Relaxed structures: Cu(111) on TiO2(101) (rutile structure)

The metal film is strained to fit the substrate, and the learned potential PET-MAD placed it. DFT then relaxed the substrate's upper half and the film's two nearest planes, with the rest of the film rigid.

The substrate's slab alone (64 O and 32 Ti atoms), relaxed in r2SCAN+rVV10:
96
Lattice="0 4.5833 0 -21.8065 0 0 0 0 28.0548" pbc="T T F"
O -20.729 3.26 5.5
O -15.277 3.26 5.5
O -9.826 3.26 5.5
O -4.374 3.26 5.5
O -18.003 3.615 5.5
O -12.551 3.615 5.5
O -7.1 3.615 5.5
O -1.648 3.615 5.5
Ti -16.729 2.534 6.308
Ti -11.277 2.534 6.308
Ti -5.825 2.534 6.308
Ti -0.374 2.534 6.308
Ti -19.454 4.341 6.308
Ti -14.002 4.341 6.308
Ti -8.551 4.341 6.308
Ti -3.099 4.341 6.308
O -21.106 0.906 6.947
O -15.654 0.906 6.947
O -10.203 0.906 6.947
O -4.751 0.906 6.947
O -18.38 1.386 6.947
O -12.928 1.386 6.947
O -7.477 1.386 6.947
O -2.025 1.386 6.947
O -16.863 3.21 7.987
O -11.411 3.21 7.987
O -5.959 3.21 7.987
O -0.508 3.21 7.987
O -19.589 3.666 7.987
O -14.137 3.666 7.987
O -8.685 3.666 7.987
O -3.234 3.666 7.987
Ti -21.191 0.157 8.648
Ti -15.739 0.157 8.648
Ti -10.287 0.157 8.648
Ti -4.836 0.157 8.648
Ti -18.465 2.135 8.649
Ti -13.013 2.135 8.649
Ti -7.561 2.135 8.649
Ti -2.11 2.135 8.649
O -17.251 0.897 9.462
O -11.8 0.897 9.462
O -6.348 0.897 9.462
O -0.896 0.897 9.462
O -19.977 1.395 9.462
O -14.526 1.395 9.462
O -9.074 1.395 9.462
O -3.622 1.395 9.462
O -18.442 3.181 10.417
O -12.991 3.181 10.417
O -7.539 3.181 10.417
O -2.087 3.181 10.417
O -21.168 3.695 10.417
O -15.717 3.695 10.417
O -10.265 3.695 10.417
O -4.813 3.695 10.417
Ti -19.964 2.449 11.237
Ti -14.512 2.449 11.237
Ti -9.06 2.449 11.237
Ti -3.609 2.449 11.237
Ti -17.238 4.426 11.237
Ti -11.786 4.426 11.237
Ti -6.335 4.426 11.237
Ti -0.883 4.426 11.237
O -18.837 0.917 11.9
O -13.386 0.917 11.9
O -7.934 0.917 11.9
O -2.482 0.917 11.9
O -21.563 1.375 11.9
O -16.111 1.375 11.9
O -10.66 1.375 11.9
O -5.208 1.375 11.9
O -20.046 3.198 12.939
O -14.595 3.198 12.939
O -9.143 3.198 12.939
O -3.691 3.198 12.939
O -17.32 3.677 12.939
O -11.869 3.677 12.939
O -6.417 3.677 12.939
O -0.966 3.677 12.939
Ti -18.971 0.242 13.58
Ti -13.519 0.242 13.58
Ti -8.067 0.242 13.58
Ti -2.616 0.242 13.58
Ti -21.697 2.05 13.58
Ti -16.245 2.05 13.58
Ti -10.793 2.05 13.58
Ti -5.342 2.05 13.58
O -20.422 0.968 14.387
O -14.971 0.968 14.387
O -9.519 0.968 14.387
O -4.067 0.968 14.387
O -17.697 1.324 14.387
O -12.245 1.324 14.387
O -6.793 1.324 14.387
O -1.342 1.324 14.387

The strained film alone (72 Cu atoms), relaxed in r2SCAN+rVV10:
72
Lattice="0 4.5833 0 -21.8065 0 0 0 0 28.0548" pbc="T T F"
Cu -21.6 1.896 16.692
Cu -19.177 1.896 16.692
Cu -16.754 1.896 16.692
Cu -14.331 1.896 16.692
Cu -11.908 1.896 16.692
Cu -9.485 1.896 16.692
Cu -7.062 1.896 16.692
Cu -4.639 1.896 16.692
Cu -2.216 1.896 16.692
Cu -20.388 4.188 16.692
Cu -17.965 4.188 16.692
Cu -15.542 4.188 16.692
Cu -13.119 4.188 16.692
Cu -10.697 4.188 16.692
Cu -8.274 4.188 16.692
Cu -5.851 4.188 16.692
Cu -3.428 4.188 16.692
Cu -1.005 4.188 16.692
Cu -20.39 1.046 18.72
Cu -17.967 1.046 18.72
Cu -15.544 1.046 18.72
Cu -13.121 1.046 18.72
Cu -10.698 1.046 18.72
Cu -8.275 1.046 18.72
Cu -5.852 1.046 18.72
Cu -3.429 1.046 18.72
Cu -1.006 1.046 18.72
Cu -21.601 3.338 18.72
Cu -19.178 3.338 18.72
Cu -16.755 3.338 18.72
Cu -14.332 3.338 18.72
Cu -11.909 3.338 18.72
Cu -9.486 3.338 18.72
Cu -7.063 3.338 18.72
Cu -4.64 3.338 18.72
Cu -2.217 3.338 18.72
Cu -21.602 0.2 20.759
Cu -19.179 0.2 20.759
Cu -16.756 0.2 20.759
Cu -14.333 0.2 20.759
Cu -11.91 0.2 20.759
Cu -9.487 0.2 20.759
Cu -7.064 0.2 20.759
Cu -4.641 0.2 20.759
Cu -2.219 0.2 20.759
Cu -20.391 2.492 20.759
Cu -17.968 2.492 20.759
Cu -15.545 2.492 20.759
Cu -13.122 2.492 20.759
Cu -10.699 2.492 20.759
Cu -8.276 2.492 20.759
Cu -5.853 2.492 20.759
Cu -3.43 2.492 20.759
Cu -1.007 2.492 20.759
Cu -21.602 1.728 22.815
Cu -19.179 1.728 22.815
Cu -16.756 1.728 22.815
Cu -14.333 1.728 22.815
Cu -11.91 1.728 22.815
Cu -9.487 1.728 22.815
Cu -7.064 1.728 22.815
Cu -4.642 1.728 22.815
Cu -2.219 1.728 22.815
Cu -20.391 4.019 22.815
Cu -17.968 4.019 22.815
Cu -15.545 4.019 22.815
Cu -13.122 4.019 22.815
Cu -10.699 4.019 22.815
Cu -8.276 4.019 22.815
Cu -5.853 4.019 22.815
Cu -3.43 4.019 22.815
Cu -1.007 4.019 22.815
